Relaxed structures from a DFT study of an O vacancy in a stack of monoclinic ZrO2(010) between TiN(001) electrodes with 5.5 more O per nm²

They can include metastable forms and reference structures, such as a clean host or a free molecule. Learned potentials proposed many of the starting structures, and made any amorphous part.

A periodic cell (N60O123Ti60Zr56), relaxed in r2SCAN:
299
Lattice="10.6607 0 0 3.6445 10.1684 0 0.5174 -0.2549 30.6042" pbc="T T T"
Ti 5.005 3.585 0.004
Ti 3.385 6.156 0.002
Ti 5.854 7.717 0.021
Ti 12.177 8.555 0.008
Ti 8.3 9.3 0.044
N 4.842 1.325 0.145
N 11.286 2.241 0.109
N 11.967 6.406 0.14
Ti 9.874 6.661 0.101
N 6.12 9.853 0.117
N 8.947 0.434 0.206
N 7.223 3.038 0.156
N 3.069 3.895 0.192
N 5.422 5.63 0.186
N 7.852 7.243 0.232
N 3.693 8.151 0.191
N 10.235 8.948 0.226
N 9.578 4.699 0.255
N 0.373 0.089 2.222
Ti 8.989 0.507 2.212
N 6.892 0.927 2.196
Ti 4.805 1.359 2.188
N 2.747 1.769 2.195
Ti 11.341 2.154 2.155
N 9.274 2.595 2.189
Ti 7.215 3.025 2.221
N 5.128 3.475 2.165
Ti 3.052 3.834 2.231
N 11.668 4.293 2.164
N 7.508 5.145 2.219
N 3.378 6.032 2.178
N 9.911 6.824 2.215
N 5.772 7.727 2.189
Ti 3.703 8.199 2.223
N 12.29 8.544 2.192
N 8.158 9.395 2.165
Ti 6.067 9.892 2.189
Ti 9.587 4.67 2.263
Ti 5.434 5.589 2.257
Ti 11.984 6.417 2.252
Ti 7.841 7.252 2.275
Ti 10.236 8.989 2.267
N 8.958 0.505 4.349
Ti 6.895 0.927 4.35
N 4.816 1.346 4.317
Ti 2.747 1.761 4.331
N 11.348 2.188 4.32
Ti 9.285 2.603 4.343
N 7.209 3.038 4.325
Ti 5.127 3.458 4.32
N 3.065 3.885 4.331
Ti 11.674 4.283 4.298
Ti 7.512 5.145 4.346
N 5.447 5.594 4.337
Ti 3.378 6.012 4.3
N 11.975 6.419 4.337
Ti 9.904 6.833 4.341
Ti 5.759 7.727 4.316
N 3.693 8.139 4.345
Ti 12.289 8.559 4.348
N 10.216 8.968 4.345
Ti 8.148 9.409 4.28
N 6.077 9.831 4.322
Ti 0.359 0.097 4.381
N 9.594 4.714 4.351
N 7.832 7.276 4.355
Ti 4.803 1.311 6.437
Ti 7.234 3.031 6.423
N 5.144 3.468 6.45
Ti 3.052 3.888 6.443
Ti 9.601 4.68 6.44
Ti 5.428 5.626 6.423
Ti 11.999 6.396 6.421
Ti 7.807 7.314 6.431
Ti 3.699 8.112 6.448
Ti 10.183 8.99 6.43
N 0.343 0.085 6.515
Ti 8.951 0.547 6.459
N 6.886 0.928 6.485
N 2.757 1.764 6.45
Ti 11.352 2.21 6.479
N 9.285 2.608 6.496
N 11.669 4.304 6.5
N 7.519 5.162 6.463
N 3.377 6.014 6.487
N 9.896 6.837 6.486
N 5.749 7.719 6.486
N 12.279 8.561 6.494
N 8.138 9.398 6.455
Ti 6.081 9.827 6.47
N 4.859 1.413 8.411
N 3.127 3.846 8.438
N 5.467 5.576 8.423
N 11.957 6.481 8.413
N 5.98 9.828 8.432
N 11.397 2.173 8.47
N 7.219 3.041 8.511
N 9.564 4.698 8.463
N 7.847 7.292 8.506
N 10.183 8.957 8.463
N 8.923 0.557 8.609
Ti 5.151 3.48 8.568
Ti 9.917 6.757 8.619
N 3.666 8.116 8.581
Ti 0.316 0.156 8.697
Ti 6.894 0.975 8.658
Ti 7.456 5.174 8.705
Ti 12.247 8.501 8.659
Ti 5.721 7.769 8.787
Ti 11.744 4.267 8.932
Ti 3.345 6.008 8.9
Ti 2.882 1.65 9.004
Ti 9.317 2.707 9.019
Ti 8.266 9.237 9.015
O 3.698 0.403 10.274
O 2.074 5.172 10.323
O 5.083 3.399 10.547
O 10.653 3.568 10.463
O 7.447 5.087 10.542
O 10.128 6.263 10.505
O 6.079 8.128 10.543
O 10.724 0.564 10.635
O 6.784 0.833 10.605
O 4.318 6.1 10.589
O 11.994 8.596 10.569
O 2.464 2.511 10.686
O 8.923 8.629 10.749
O 8.537 2.538 10.955
Zr 8.768 0.299 11.455
Zr 3.501 4.404 11.523
Zr 9.114 4.658 11.524
Zr 6.395 2.506 11.846
Zr 11.506 2.161 11.917
Zr 10.555 7.63 11.931
Zr 7.823 9.789 11.967
Zr 5.218 7.201 12.114
O 4.859 1.298 12.819
O 9.07 6.279 12.833
O 3.622 6.073 12.931
O 10.024 1.099 12.989
O 12.028 8.889 13.042
O 2.139 0.973 13.124
O 2.24 3.589 13.066
O 10.309 3.637 13.091
O 7.632 3.714 13.115
O 4.136 8.593 13.134
O 7.443 1.119 13.162
O 4.951 3.691 13.178
O 6.716 8.596 13.173
O 9.372 8.823 13.247
O 11.611 6.34 13.293
O 6.357 6.162 13.418
Zr 13.277 7.422 14.041
Zr 3.56 2.3 14.134
Zr 8.894 2.335 14.152
Zr 8.017 7.291 14.203
Zr 11.533 4.644 14.517
Zr 5.322 9.635 14.541
Zr 6.199 4.528 14.636
Zr 10.724 9.715 14.61
O 3.415 0.578 15.284
O 8.699 0.664 15.41
O 2.492 5.746 15.368
O 7.862 5.667 15.427
O 2.087 3.22 15.653
O 10.11 3.243 15.662
O 3.88 8.296 15.676
O 6.54 8.295 15.734
O 9.238 8.273 15.719
O 11.89 8.327 15.693
O 4.732 3.211 15.776
O 7.423 3.169 15.756
O 0.734 0.634 15.955
O 6.058 0.642 16.008
O 10.551 5.707 16.004
O 5.212 5.673 16.075
Zr 3.458 4.665 16.707
Zr 8.001 9.662 16.723
Zr 13.343 9.689 16.742
Zr 8.887 4.592 16.785
Zr 11.475 2.333 17.138
Zr 5.293 7.418 17.182
Zr 10.65 7.4 17.19
Zr 6.149 2.284 17.258
O 4.437 1.19 17.892
O 9.81 1.228 17.945
O 3.62 6.285 17.974
O 8.964 6.312 17.953
O 2.262 3.67 18.218
O 7.622 3.698 18.282
O 10.285 3.7 18.329
O 4.087 8.779 18.334
O 6.766 8.802 18.27
O 9.44 8.8 18.338
O 12.095 8.774 18.256
O 1.772 1.166 18.582
O 7.161 1.201 18.64
O 6.323 6.354 18.638
O 11.606 6.292 18.66
O 4.965 3.518 18.772
Zr 3.374 2.183 19.291
Zr 8.859 2.292 19.382
Zr 13.311 7.399 19.381
Zr 8.044 7.454 19.366
Zr 11.568 4.6 19.817
Zr 6.368 4.712 19.767
Zr 5.348 9.62 19.83
Zr 10.712 9.682 19.831
O 3.413 0.584 20.557
O 8.753 0.615 20.588
O 2.581 5.701 20.562
O 8.017 5.722 20.552
O 2.275 3.193 20.939
O 10.133 3.196 20.87
O 3.953 8.249 20.881
O 6.596 8.245 20.925
O 9.284 8.32 20.886
O 11.938 8.296 20.935
O 7.374 3.23 20.98
O 0.752 0.601 21.216
O 6.06 0.672 21.2
O 5.239 5.443 21.288
O 10.634 5.65 21.302
Zr 8.046 9.66 22.016
Zr 13.394 9.67 22.014
Zr 8.919 4.579 22.051
Zr 3.474 4.706 22.114
Zr 11.522 2.311 22.442
Zr 10.686 7.38 22.449
Zr 6.3 2.224 22.543
Zr 5.372 7.37 22.458
O 4.57 1.155 23.191
O 9.865 1.196 23.219
O 3.607 6.347 23.167
O 8.962 6.3 23.165
O 4.962 3.634 23.372
O 2.29 3.706 23.522
O 10.329 3.701 23.533
O 6.776 8.725 23.455
O 4.133 8.751 23.514
O 9.447 8.766 23.53
O 12.111 8.779 23.475
O 7.692 3.655 23.577
O 1.883 1.184 23.743
O 7.253 1.186 23.872
O 6.283 6.244 23.87
O 11.654 6.29 23.867
Zr 3.528 2.279 24.595
Zr 7.98 7.362 24.641
Zr 8.949 2.312 24.72
Zr 13.289 7.401 24.669
Zr 5.312 9.725 25.044
Zr 10.673 9.669 25.034
Zr 6.31 4.554 25.124
Zr 11.619 4.63 25.129
O 3.343 0.595 25.73
O 7.921 5.699 25.824
O 8.646 0.668 25.9
O 2.629 5.69 25.875
O 4.876 3.132 26.003
O 2.229 3.157 26.14
O 10.247 3.282 26.072
O 3.852 8.317 26.065
O 6.497 8.317 26.149
O 9.206 8.274 26.095
O 11.89 8.354 26.094
O 5.881 0.532 26.335
O 11.255 0.699 26.29
O 7.553 3.212 26.301
O 5.218 5.604 26.443
O 10.576 5.849 26.409
Zr 3.666 4.389 27.328
Zr 9.115 4.678 27.334
Zr 7.885 9.632 27.265
Zr 13.326 9.682 27.311
Zr 6.232 2.094 27.585
Zr 5.13 7.329 27.558
Zr 11.602 2.253 27.68
Zr 10.596 7.651 27.661
O 4.448 1.144 28.361
O 4.237 8.935 28.462
O 10.045 3.31 28.591
O 2.083 3.794 28.624
O 12.285 8.38 28.641
O 2.119 0.792 28.654
O 7.465 0.944 28.682
O 10.233 0.981 28.704
O 5.269 3.523 28.66
O 3.919 5.989 28.659
O 9.162 8.8 28.664
O 7.763 4.828 28.767
O 10.134 6.146 28.817
O 6.611 7.655 28.772
Ti 0.78 -0.118 30.006
Ti 3.35 1.246 30.075
Ti 9.815 2.395 30.294
Ti 7.412 0.766 30.501
Ti 7.964 4.886 30.542
Ti 12.307 4.026 30.571

A periodic cell (N60O123Ti60Zr56, net moment 1 μB), relaxed in r2SCAN:
299
Lattice="10.6607 0 0 3.6445 10.1684 0 0.5174 -0.2549 30.6042" pbc="T T T"
Ti 5.845 7.706 0.015
Ti 8.296 9.284 0.016
N 4.84 1.317 0.149
N 11.267 2.246 0.114
N 11.963 6.401 0.142
Ti 9.874 6.656 0.081
N 6.121 9.848 0.114
N 8.942 0.425 0.203
N 7.219 3.035 0.16
N 3.062 3.892 0.196
N 5.416 5.625 0.191
N 7.848 7.238 0.234
N 3.687 8.144 0.194
N 10.231 8.945 0.227
N 9.574 4.694 0.254
Ti 11.333 2.151 2.147
N 0.369 0.084 2.225
Ti 8.984 0.5 2.207
N 6.888 0.922 2.199
Ti 4.802 1.351 2.185
N 2.742 1.764 2.199
N 9.269 2.59 2.196
Ti 7.212 3.02 2.221
N 5.125 3.469 2.169
Ti 3.046 3.832 2.229
N 11.663 4.289 2.169
N 7.505 5.141 2.223
N 3.374 6.025 2.183
N 9.908 6.82 2.216
N 5.767 7.721 2.194
Ti 3.695 8.193 2.221
N 12.286 8.539 2.194
N 8.154 9.389 2.165
Ti 6.062 9.886 2.184
Ti 9.586 4.668 2.261
Ti 5.428 5.583 2.26
Ti 11.98 6.414 2.252
Ti 7.839 7.25 2.275
Ti 10.233 8.983 2.267
Ti 6.891 0.921 4.349
N 4.813 1.34 4.318
Ti 2.744 1.754 4.332
N 11.345 2.183 4.321
Ti 9.282 2.596 4.343
N 7.206 3.033 4.327
Ti 5.123 3.452 4.326
N 3.062 3.879 4.331
Ti 11.671 4.276 4.303
Ti 7.511 5.14 4.347
N 5.444 5.589 4.339
Ti 3.376 6.009 4.305
N 11.972 6.414 4.336
Ti 9.902 6.829 4.343
Ti 5.757 7.723 4.319
N 3.69 8.134 4.347
N 10.214 8.963 4.346
Ti 8.144 9.403 4.284
N 6.074 9.825 4.323
Ti 0.357 0.092 4.378
N 8.955 0.499 4.35
N 9.592 4.709 4.351
N 7.829 7.271 4.356
Ti 12.286 8.555 4.354
Ti 4.802 1.306 6.443
N 2.755 1.759 6.449
Ti 7.233 3.025 6.426
Ti 3.051 3.884 6.446
Ti 9.602 4.675 6.442
Ti 5.429 5.62 6.426
Ti 11.996 6.392 6.423
Ti 7.81 7.308 6.435
Ti 10.18 8.984 6.434
N 0.34 0.081 6.513
Ti 8.949 0.54 6.463
N 6.885 0.921 6.487
Ti 11.349 2.204 6.486
N 9.284 2.602 6.491
N 5.144 3.463 6.451
N 11.668 4.298 6.499
N 7.52 5.156 6.465
N 3.376 6.01 6.487
N 9.896 6.83 6.488
N 5.749 7.714 6.488
Ti 3.696 8.109 6.451
N 12.277 8.556 6.497
N 8.135 9.392 6.451
Ti 6.08 9.822 6.479
N 4.859 1.413 8.413
N 3.126 3.845 8.438
N 5.47 5.571 8.425
N 11.96 6.472 8.418
N 5.97 9.829 8.437
N 11.395 2.167 8.474
N 7.221 3.033 8.513
N 9.568 4.689 8.467
N 7.852 7.281 8.511
N 10.182 8.948 8.469
N 8.922 0.554 8.605
Ti 5.153 3.477 8.575
Ti 9.926 6.74 8.637
N 3.666 8.112 8.582
Ti 0.315 0.151 8.72
Ti 6.892 0.972 8.675
Ti 7.46 5.167 8.718
Ti 12.246 8.498 8.672
Ti 5.715 7.756 8.794
Ti 3.344 6.002 8.91
Ti 2.889 1.637 9.018
Ti 9.318 2.7 9.04
Ti 11.751 4.255 8.951
Ti 8.273 9.209 9.045
O 3.704 0.392 10.28
O 2.082 5.166 10.331
O 5.089 3.396 10.538
O 10.658 3.563 10.471
O 7.459 5.073 10.546
O 10.138 6.259 10.511
O 6.085 8.123 10.535
O 10.728 0.554 10.634
O 6.786 0.829 10.604
O 4.321 6.106 10.586
O 12 8.593 10.57
O 2.466 2.508 10.678
O 8.922 8.62 10.758
O 8.545 2.53 10.95
Zr 8.774 0.292 11.48
Zr 3.521 4.408 11.538
Zr 9.128 4.655 11.548
Zr 11.526 2.16 11.942
Zr 6.407 2.512 11.856
Zr 10.575 7.616 11.958
Zr 7.837 9.798 11.987
Zr 5.227 7.208 12.124
O 4.883 1.303 12.824
O 9.084 6.283 12.837
O 3.64 6.071 12.931
O 10.041 1.099 12.991
O 12.043 8.885 13.044
O 2.159 0.963 13.115
O 2.258 3.581 13.067
O 10.33 3.637 13.099
O 4.975 3.7 13.147
O 7.656 3.717 13.107
O 4.147 8.591 13.143
O 7.463 1.122 13.156
O 6.729 8.597 13.171
O 9.388 8.826 13.247
O 11.626 6.337 13.304
O 6.374 6.168 13.409
Zr 3.579 2.302 14.143
Zr 13.295 7.413 14.066
Zr 8.914 2.341 14.169
Zr 8.029 7.3 14.219
Zr 6.215 4.539 14.631
Zr 11.562 4.641 14.553
Zr 5.337 9.633 14.559
Zr 10.738 9.714 14.624
O 3.433 0.577 15.281
O 8.716 0.662 15.407
O 2.525 5.726 15.368
O 7.886 5.663 15.414
O 2.12 3.208 15.67
O 4.764 3.204 15.715
O 7.45 3.171 15.739
O 10.136 3.245 15.666
O 3.896 8.3 15.676
O 6.557 8.294 15.735
O 9.251 8.282 15.72
O 11.904 8.324 15.694
O 0.762 0.633 15.971
O 6.067 0.643 16.002
O 10.57 5.71 16.013
O 5.242 5.673 16.071
Zr 3.512 4.635 16.739
Zr 8.014 9.673 16.746
Zr 8.9 4.591 16.796
Zr 13.362 9.687 16.755
Zr 6.167 2.302 17.236
Zr 11.506 2.328 17.17
Zr 5.308 7.412 17.2
Zr 10.657 7.404 17.203
O 4.451 1.212 17.908
O 9.818 1.235 17.938
O 3.611 6.31 17.944
O 8.96 6.316 17.941
O 2.272 3.694 18.234
O 7.625 3.699 18.278
O 10.292 3.703 18.328
O 4.101 8.795 18.332
O 6.771 8.797 18.268
O 9.439 8.798 18.338
O 12.102 8.783 18.253
O 4.947 3.636 18.502
O 1.796 1.212 18.629
O 7.142 1.215 18.651
O 6.296 6.343 18.663
O 11.601 6.312 18.676
Zr 3.449 2.264 19.331
Zr 8.855 2.297 19.377
Zr 8.024 7.426 19.375
Zr 13.324 7.402 19.382
Zr 11.558 4.604 19.821
Zr 6.288 4.662 19.79
Zr 5.368 9.658 19.83
Zr 10.708 9.679 19.829
O 3.441 0.597 20.542
O 2.617 5.677 20.53
O 7.995 5.689 20.527
O 8.767 0.604 20.559
O 2.183 3.201 20.935
O 10.103 3.204 20.87
O 3.95 8.269 20.875
O 6.601 8.27 20.931
O 9.278 8.299 20.882
O 11.938 8.29 20.933
O 7.37 3.222 20.966
O 0.762 0.603 21.24
O 6.09 0.629 21.241
O 5.282 5.564 21.303
O 10.631 5.658 21.304
Zr 3.522 4.626 22.038
Zr 8.899 4.588 22.028
Zr 8.038 9.664 22.002
Zr 13.387 9.674 22
Zr 11.51 2.324 22.436
Zr 10.673 7.389 22.438
Zr 6.244 2.267 22.504
Zr 5.352 7.368 22.451
O 8.944 6.311 23.15
O 4.514 1.195 23.154
O 9.824 1.21 23.198
O 3.613 6.311 23.151
O 2.297 3.709 23.503
O 4.981 3.672 23.476
O 10.317 3.709 23.535
O 6.766 8.744 23.468
O 4.107 8.755 23.515
O 9.435 8.776 23.531
O 12.101 8.784 23.47
O 7.676 3.678 23.558
O 1.842 1.207 23.778
O 7.194 1.224 23.884
O 6.273 6.27 23.903
O 11.635 6.302 23.876
Zr 3.519 2.291 24.588
Zr 7.973 7.362 24.624
Zr 13.301 7.376 24.62
Zr 8.92 2.318 24.681
Zr 5.312 9.719 25.027
Zr 10.678 9.679 25.008
Zr 6.286 4.554 25.11
Zr 11.607 4.623 25.103
O 3.339 0.599 25.727
O 7.921 5.704 25.825
O 8.643 0.678 25.888
O 2.624 5.68 25.872
O 4.848 3.127 26.045
O 2.204 3.16 26.138
O 10.228 3.275 26.063
O 3.85 8.302 26.052
O 9.209 8.276 26.09
O 11.893 8.361 26.093
O 6.498 8.325 26.169
O 5.881 0.532 26.337
O 11.251 0.679 26.299
O 7.535 3.222 26.302
O 10.572 5.838 26.411
O 5.206 5.599 26.454
Zr 7.895 9.643 27.233
Zr 3.634 4.401 27.303
Zr 9.094 4.671 27.301
Zr 13.323 9.67 27.27
Zr 5.127 7.327 27.539
Zr 6.221 2.104 27.571
Zr 10.592 7.644 27.631
Zr 11.58 2.249 27.657
O 4.439 1.138 28.368
O 4.223 8.925 28.461
O 10.036 3.308 28.585
O 2.072 3.786 28.629
O 12.273 8.381 28.642
O 2.1 0.797 28.66
O 7.448 0.953 28.687
O 10.22 0.974 28.698
O 5.273 3.517 28.685
O 3.908 5.988 28.663
O 9.152 8.79 28.667
O 7.767 4.827 28.77
O 10.138 6.151 28.819
O 6.593 7.622 28.787
Ti 0.77 -0.119 29.982
Ti 3.354 1.237 30.061
Ti 9.807 2.392 30.274
Ti 7.4 0.763 30.493
Ti 12.302 4.016 30.548
Ti 7.964 4.884 30.536
Ti 5.52 3.334 30.592
Ti 3.894 5.897 30.588
Ti 12.687 8.3 30.582

A periodic cell (N60O123Ti60Zr56, net moment 1 μB), relaxed in HSE06:
299
Lattice="10.6607 0 0 3.6445 10.1684 0 0.5174 -0.2549 30.6042" pbc="T T T"
Ti 4.98 3.641 0.018
Ti 3.363 6.171 0.014
Ti 12.141 8.564 0.006
Ti 8.304 9.226 0.033
N 11.194 2.292 0.146
Ti 9.864 6.647 0.103
Ti 5.819 7.69 0.057
N 6.137 9.852 0.12
N 8.93 0.423 0.212
N 4.843 1.314 0.17
N 7.203 3.048 0.191
N 3.047 3.922 0.218
N 5.396 5.633 0.209
N 11.952 6.407 0.163
N 3.668 8.155 0.215
N 10.221 8.946 0.24
N 9.552 4.7 0.27
N 7.847 7.241 0.254
N 0.361 0.09 2.234
Ti 8.96 0.517 2.216
N 6.87 0.936 2.203
Ti 4.802 1.352 2.194
N 2.729 1.767 2.206
Ti 11.294 2.152 2.155
N 9.245 2.603 2.208
N 5.104 3.481 2.173
N 11.649 4.301 2.168
N 7.487 5.154 2.236
N 3.359 6.044 2.186
N 9.899 6.822 2.224
N 5.75 7.731 2.203
Ti 3.681 8.236 2.233
N 12.276 8.547 2.197
N 8.14 9.392 2.164
Ti 6.064 9.918 2.204
Ti 7.208 3.019 2.251
Ti 3.005 3.805 2.259
Ti 9.594 4.667 2.299
Ti 5.39 5.592 2.301
Ti 11.973 6.425 2.283
Ti 7.838 7.259 2.313
Ti 10.214 9.001 2.297
N 8.938 0.508 4.344
N 4.795 1.349 4.325
Ti 2.727 1.753 4.339
N 11.335 2.189 4.318
N 7.185 3.047 4.328
Ti 5.101 3.472 4.32
N 3.052 3.885 4.332
Ti 11.668 4.271 4.304
Ti 7.483 5.157 4.343
Ti 3.375 6.024 4.3
N 11.956 6.417 4.338
Ti 9.883 6.843 4.342
Ti 5.754 7.724 4.316
N 3.676 8.143 4.347
Ti 8.148 9.399 4.284
N 6.057 9.831 4.331
Ti 0.322 0.102 4.383
Ti 6.889 0.926 4.357
Ti 9.264 2.597 4.352
N 9.575 4.718 4.351
N 5.433 5.601 4.352
N 7.818 7.277 4.371
Ti 12.26 8.572 4.351
N 10.203 8.969 4.358
Ti 8.914 0.558 6.438
N 2.741 1.764 6.425
Ti 7.225 3.039 6.395
N 5.132 3.481 6.442
Ti 3.023 3.883 6.415
Ti 9.613 4.681 6.397
Ti 5.398 5.645 6.402
Ti 11.998 6.391 6.392
Ti 7.802 7.318 6.422
Ti 3.686 8.111 6.433
Ti 10.15 8.98 6.423
N 0.313 0.096 6.497
N 6.863 0.938 6.497
Ti 4.792 1.305 6.452
Ti 11.322 2.218 6.456
N 9.264 2.609 6.491
N 11.658 4.3 6.498
N 7.51 5.156 6.46
N 3.364 6.022 6.481
N 9.895 6.823 6.481
N 5.729 7.732 6.502
N 12.269 8.56 6.498
N 8.119 9.402 6.459
Ti 6.084 9.827 6.484
N 4.838 1.484 8.394
N 11.365 2.175 8.446
N 3.118 3.842 8.41
N 9.575 4.692 8.449
N 5.448 5.594 8.419
N 11.959 6.459 8.412
N 5.889 9.879 8.426
N 7.2 3.047 8.498
N 7.873 7.262 8.505
N 10.185 8.921 8.459
N 8.892 0.576 8.579
Ti 5.113 3.517 8.552
Ti 9.959 6.65 8.625
N 3.647 8.109 8.559
Ti 0.281 0.206 8.682
Ti 6.905 1.049 8.657
Ti 7.454 5.152 8.695
Ti 12.246 8.476 8.656
Ti 5.647 7.741 8.771
Ti 11.756 4.225 8.921
Ti 3.33 5.985 8.898
Ti 2.923 1.565 9.029
Ti 9.307 2.717 9.009
Ti 8.358 9.081 9.053
O 3.779 0.285 10.218
O 2.096 5.09 10.312
O 5.081 3.426 10.537
O 10.65 3.548 10.453
O 7.494 5.074 10.51
O 10.169 6.233 10.513
O 6.049 8.089 10.494
O 11.995 8.611 10.548
O 10.689 0.57 10.603
O 6.769 0.852 10.581
O 4.279 6.127 10.596
O 2.463 2.396 10.656
O 8.969 8.561 10.772
O 8.523 2.544 10.934
Zr 8.754 0.312 11.451
Zr 9.137 4.645 11.536
Zr 3.534 4.439 11.553
Zr 6.4 2.522 11.842
Zr 11.52 2.15 11.919
Zr 10.598 7.595 11.956
Zr 7.896 9.782 11.966
Zr 5.231 7.219 12.118
O 4.857 1.312 12.786
O 9.1 6.283 12.83
O 10.011 1.119 12.945
O 3.665 6.079 12.941
O 2.269 3.581 13.047
O 12.051 8.872 13.037
O 7.452 1.122 13.146
O 10.336 3.635 13.095
O 7.654 3.709 13.1
O 6.754 8.613 13.143
O 2.117 0.992 13.164
O 4.983 3.692 13.154
O 4.172 8.579 13.168
O 9.411 8.819 13.241
O 11.652 6.331 13.311
O 6.384 6.181 13.405
Zr 3.574 2.299 14.136
Zr 13.307 7.41 14.074
Zr 8.913 2.338 14.153
Zr 8.039 7.294 14.204
Zr 11.57 4.636 14.547
Zr 6.223 4.545 14.627
Zr 5.361 9.634 14.568
Zr 10.759 9.71 14.617
O 3.454 0.572 15.275
O 8.735 0.654 15.386
O 2.53 5.722 15.367
O 7.897 5.661 15.402
O 2.12 3.214 15.662
O 4.765 3.212 15.714
O 7.448 3.182 15.737
O 10.135 3.244 15.658
O 3.905 8.305 15.687
O 6.57 8.297 15.733
O 9.261 8.28 15.713
O 11.914 8.33 15.696
O 0.773 0.625 15.978
O 6.086 0.632 16.004
O 10.578 5.701 16.013
O 5.246 5.673 16.069
Zr 3.521 4.639 16.731
Zr 8.035 9.67 16.74
Zr 8.91 4.592 16.788
Zr 13.375 9.689 16.752
Zr 6.175 2.294 17.234
Zr 11.512 2.323 17.165
Zr 5.32 7.405 17.201
Zr 10.667 7.395 17.2
O 4.465 1.207 17.901
O 9.829 1.234 17.932
O 3.633 6.303 17.949
O 8.979 6.31 17.941
O 2.289 3.679 18.224
O 7.644 3.687 18.278
O 10.309 3.691 18.325
O 4.12 8.781 18.337
O 6.791 8.783 18.265
O 9.46 8.782 18.338
O 12.121 8.769 18.25
O 4.971 3.612 18.515
O 1.809 1.209 18.626
O 7.157 1.213 18.651
O 6.317 6.336 18.661
O 11.624 6.305 18.669
Zr 3.455 2.253 19.321
Zr 8.865 2.289 19.371
Zr 8.035 7.418 19.372
Zr 13.334 7.395 19.378
Zr 11.57 4.604 19.819
Zr 6.303 4.661 19.793
Zr 5.383 9.657 19.83
Zr 10.721 9.682 19.83
O 3.449 0.594 20.539
O 2.614 5.678 20.539
O 7.996 5.687 20.533
O 8.778 0.598 20.554
O 2.186 3.208 20.931
O 10.107 3.208 20.866
O 3.955 8.275 20.875
O 6.607 8.278 20.934
O 9.284 8.306 20.878
O 11.943 8.296 20.932
O 7.375 3.228 20.974
O 0.772 0.597 21.242
O 6.101 0.624 21.246
O 5.283 5.56 21.298
O 10.631 5.654 21.296
Zr 3.528 4.628 22.038
Zr 8.911 4.581 22.025
Zr 8.055 9.668 22.001
Zr 13.405 9.675 21.997
Zr 11.519 2.314 22.438
Zr 10.687 7.379 22.434
Zr 6.253 2.261 22.514
Zr 5.363 7.363 22.454
O 4.525 1.195 23.155
O 9.839 1.209 23.193
O 3.634 6.307 23.155
O 8.967 6.301 23.151
O 2.309 3.698 23.5
O 4.993 3.66 23.486
O 10.329 3.695 23.533
O 4.132 8.747 23.518
O 6.794 8.725 23.471
O 9.462 8.764 23.521
O 12.126 8.766 23.469
O 7.687 3.666 23.562
O 1.85 1.206 23.787
O 7.211 1.215 23.88
O 6.292 6.265 23.905
O 11.649 6.299 23.88
Zr 3.52 2.291 24.589
Zr 7.993 7.34 24.613
Zr 13.317 7.364 24.621
Zr 8.924 2.311 24.677
Zr 5.337 9.716 25.037
Zr 10.712 9.669 24.999
Zr 6.288 4.558 25.123
Zr 11.604 4.624 25.11
O 3.356 0.598 25.719
O 7.924 5.697 25.827
O 8.669 0.665 25.874
O 2.62 5.676 25.871
O 4.831 3.137 26.058
O 2.194 3.168 26.146
O 10.213 3.276 26.063
O 3.871 8.294 26.052
O 9.249 8.265 26.069
O 11.916 8.358 26.096
O 6.526 8.332 26.196
O 5.915 0.528 26.33
O 11.281 0.665 26.314
O 7.518 3.222 26.313
O 10.574 5.818 26.433
O 5.209 5.597 26.469
Zr 7.965 9.624 27.182
Zr 3.623 4.415 27.319
Zr 9.091 4.662 27.315
Zr 13.35 9.657 27.256
Zr 6.188 2.113 27.576
Zr 5.134 7.319 27.561
Zr 10.616 7.633 27.645
Zr 11.579 2.25 27.668
O 4.439 1.073 28.373
O 4.235 8.936 28.468
O 10.049 3.313 28.595
O 2.069 3.791 28.642
O 12.272 8.404 28.65
O 2.065 0.861 28.725
O 7.404 1.011 28.723
O 10.207 0.965 28.685
O 5.24 3.493 28.706
O 3.907 5.991 28.674
O 9.149 8.748 28.655
O 7.801 4.823 28.805
O 10.172 6.162 28.845
O 6.551 7.568 28.842
Ti 0.71 -0.082 29.952
Ti 3.4 1.169 30.067
Ti 9.802 2.485 30.308
Ti 7.38 0.814 30.509
Ti 12.323 4.028 30.562
Ti 7.94 4.906 30.574
